Relaxed surfaces of CoSe4Rb5 (Cmc21)

Miller indices refer to the conventional cell with roughly a = 10.3 Å, b = 17.9 Å, c = 8.1 Å. A slab's termination, or an adsorbate's site, needn't be the most stable one. Unless it was free, the lattice is the bulk crystal's, which may come from another functional.

A (110) slab (4 Co, 20 Rb and 16 Se atoms), relaxed in r2SCAN+rVV10:
40
Lattice="8.1738 0 0 0 10.3629 0 0 0 32.8693" pbc="T T F"
Rb 7.069 0.152 8.285
Rb 4.246 7.321 8.724
Se 1.175 8.255 9.311
Se 1.403 1.841 9.4
Rb 0.309 5.004 9.86
Co 2.053 10.21 10.44
Se 4.5 10.109 10.566
Se 5.354 5.133 11.125
Rb 7.025 8.088 11.727
Rb 7.163 2.077 11.94
Rb 3.004 2.883 12.149
Rb 2.894 7.175 12.222
Se 1.318 10.152 12.758
Se 0.342 5.142 13.382
Co 6.107 5.104 13.417
Rb 4.42 10.251 13.986
Se 5.362 3.135 14.579
Se 5.343 7.064 14.558
Rb 0.312 8.079 15.221
Rb 2.935 5.102 15.974
Rb 7.023 4.974 16.894
Rb 4.402 1.997 17.648
Se 1.258 3.012 18.311
Se 1.277 6.941 18.29
Rb 0.337 10.189 18.884
Se 4.432 4.935 19.487
Co 2.023 4.972 19.451
Se 5.409 10.287 20.112
Rb 6.984 2.902 20.647
Rb 7.094 7.193 20.719
Rb 3.08 7.999 20.929
Rb 2.942 1.988 21.143
Se 1.27 4.944 21.743
Se 0.418 10.331 22.305
Co 6.145 10.229 22.431
Rb 4.399 5.073 23.009
Se 5.494 8.235 23.469
Se 5.266 1.822 23.559
Rb 0.162 2.757 24.145
Rb 2.986 9.925 24.584

A (110) slab (4 Co, 20 Rb and 16 Se atoms), relaxed in r2SCAN+rVV10:
40
Lattice="8.1738 0 0 0 10.3629 0 0 0 34.662" pbc="T T F"
Rb 4.487 7.68 9.596
Rb 4.447 2.35 9.755
Se 1.311 8.205 10.236
Se 1.23 1.787 10.401
Rb 0.3 4.987 10.794
Co 1.934 10.155 11.399
Se 4.383 10.149 11.742
Se 5.238 4.989 11.921
Rb 6.99 8.093 12.522
Rb 7.045 1.916 12.867
Rb 2.839 7.128 13.097
Rb 2.73 2.816 13.325
Se 1.21 10.097 13.771
Co 6.011 5.033 14.258
Se 0.234 5.089 14.27
Rb 4.293 10.175 15.094
Se 5.265 6.987 15.377
Se 5.277 3.105 15.485
Rb 0.187 8.015 16.098
Rb 2.876 5.135 16.911
Rb 6.963 4.942 17.753
Rb 4.273 2.061 18.565
Se 1.19 6.972 19.177
Se 1.177 3.09 19.284
Rb 0.205 10.265 19.569
Co 1.924 5.045 20.403
Se 4.321 4.988 20.391
Se 5.297 10.343 20.891
Rb 6.817 7.261 21.337
Rb 6.926 2.949 21.566
Rb 2.958 8.162 21.796
Rb 2.903 1.983 22.141
Se 1.152 5.088 22.74
Se 0.295 10.291 22.921
Co 6.021 10.285 23.264
Rb 4.388 5.09 23.868
Se 5.317 8.29 24.261
Se 5.398 1.871 24.426
Rb 0.361 7.725 24.907
Rb 0.4 2.398 25.067

A (131) slab (6 Co, 30 Rb and 24 Se atoms, net moment 0.1 μB), relaxed in r2SCAN+rVV10 with the first 22 atoms held:
60
Lattice="13.1422 0 0 1.0545 13.1563 0 0 0 28.8421" pbc="T T F"
Rb 3.669 5.2 12.14
Se 9.754 4.23 12.326
Co 10.818 2.118 12.728
Se 12.295 9.01 12.747
Rb 12.812 5.586 12.756
Rb 13.584 12.153 13.112
Rb 7.013 12.556 13.543
Rb 9.501 7.352 13.578
Rb 6.959 3.293 13.926
Se 12.828 2.449 13.995
Se 9.322 0.777 14.051
Se 2.227 7.229 14.416
Co 13.36 8.472 14.828
Se 7.263 9.484 15.034
Rb 3.926 10.133 15.005
Rb 10.497 10.536 15.435
Rb 10.27 3.999 15.743
Se 11.864 7.064 16.08
Se 13.835 10.465 16.081
Rb 1.127 4.589 16.168
Rb 11.728 0.529 16.516
Se 5.724 12.716 16.702
Se 1.662 8.942 7.969
Rb 4.904 10.311 8.062
Se 3.223 0.497 8.367
Rb 4.151 3.62 8.541
Co 2.519 7.065 8.861
Rb 1.448 12.175 9.036
Rb 11.265 3.88 9.318
Se 4.705 7.033 9.462
Rb 11.965 8.24 9.525
Se 1.142 5.427 9.678
Se 7.269 11.68 10.07
Co 5.41 13.075 10.323
Se 11.403 1.004 10.691
Rb 8.08 1.141 10.694
Rb 1.582 1.8 11.335
Se 4.916 2.057 11.488
Rb 2.22 8.889 11.536
Se 3.829 11.757 11.732
Rb 6.098 9.208 11.796
Rb 7.724 0.965 17.097
Se 7.211 4.397 17.061
Co 6.81 10.613 17.128
Rb 8.523 7.434 17.44
Rb 4.375 2.768 17.801
Rb 2.134 7.75 17.855
Rb 2.933 11.73 18.199
Se 5.299 9.355 18.539
Se 8.797 11.002 18.46
Se 10.324 2.507 18.722
Co 8.309 3.774 19.165
Se 2.164 4.734 19.228
Rb 12.057 5.111 19.826
Rb 5.317 5.575 19.907
Rb 6.256 12.586 20.026
Se 6.76 2.307 20.228
Se 8.742 5.735 20.361
Rb 9.236 0.243 20.686
Rb 7.789 8.811 20.768

A (021) slab (4 Co, 20 Rb and 16 Se atoms, net moment 1 μB), relaxed in r2SCAN+rVV10 with the first 16 atoms held:
40
Lattice="10.291 0 0 5.1455 12.1542 0 0 0 26.6674" pbc="T T F"
Se 10.291 3.057 11.39
Rb 2.92 5.46 11.574
Rb 7.371 5.46 11.574
Rb 8.19 9.414 11.598
Rb 12.392 9.414 11.598
Rb 5.146 11.754 11.71
Se 5.146 3.098 12.668
Rb 5.146 8.196 13.999
Rb 2.225 2.275 14.202
Rb 8.066 2.275 14.202
Se 7.108 11.027 14.355
Se 13.474 11.027 14.355
Co 5.146 4.27 14.764
Se 3.183 5.633 14.976
Se 7.108 5.633 14.976
Co 5.146 11.368 15.692
Rb 10.291 1.584 7.561
Rb 7.849 7.598 8.067
Rb 12.733 7.598 8.067
Se 1.955 4.338 8.347
Se 8.336 4.338 8.347
Se 7.13 11.028 8.795
Se 13.452 11.028 8.795
Co 5.146 9.951 9.152
Co 10.291 4.685 9.548
Rb 3.014 1.856 10.199
Rb 7.277 1.856 10.199
Se 10.291 7.005 10.411
Se 5.146 8.048 10.479
Rb 8.217 8.518 16.235
Rb 12.365 8.518 16.235
Se 10.291 1.422 16.742
Se 5.146 2.751 16.665
Se 5.146 9.71 17.348
Rb 2.145 3.824 17.574
Rb 8.146 3.824 17.574
Rb 5.146 6.401 17.667
Rb 8.065 11.876 17.73
Rb 12.517 11.876 17.73
Se 10.291 9.472 18.487

A (010) slab (4 Co, 20 Rb and 16 Se atoms), relaxed in r2SCAN+rVV10 with the first 18 atoms held:
40
Lattice="8.1738 0 0 0 10.291 0 0 0 33.049" pbc="T T F"
Rb 7.009 0 12.618
Rb 2.922 0 13.712
Rb 0.325 3.045 14.426
Rb 0.325 7.246 14.426
Se 5.369 1.963 14.953
Se 5.369 8.328 14.953
Se 0.36 0 16.055
Co 6.129 0 16.104
Se 1.278 5.146 16.945
Rb 2.967 2.225 17.368
Rb 2.967 8.066 17.368
Rb 7.054 2.92 17.958
Rb 7.054 7.371 17.958
Se 5.365 0 18.381
Co 2.042 5.146 19.222
Se 4.447 5.146 19.271
Se 1.282 3.183 20.373
Se 1.282 7.108 20.373
Se 1.186 0 8.022
Rb 3.104 2.714 8.368
Rb 3.104 7.577 8.368
Rb 7.061 2.299 9.033
Rb 7.061 7.992 9.033
Se 5.2 5.146 9.353
Co 1.975 0 10.219
Se 4.462 0 10.192
Se 1.291 1.991 11.376
Se 1.291 8.3 11.376
Rb 4.406 3.095 11.921
Rb 4.406 7.196 11.921
Rb 4.41 2.109 20.849
Rb 4.41 8.182 20.849
Rb 7.014 5.146 21.37
Rb 2.917 5.146 22.792
Rb 0.395 2.18 23.709
Rb 0.395 8.111 23.709
Se 5.395 3.146 23.858
Se 5.395 7.145 23.858
Co 6.31 5.146 24.478
Se 0.325 5.146 24.988
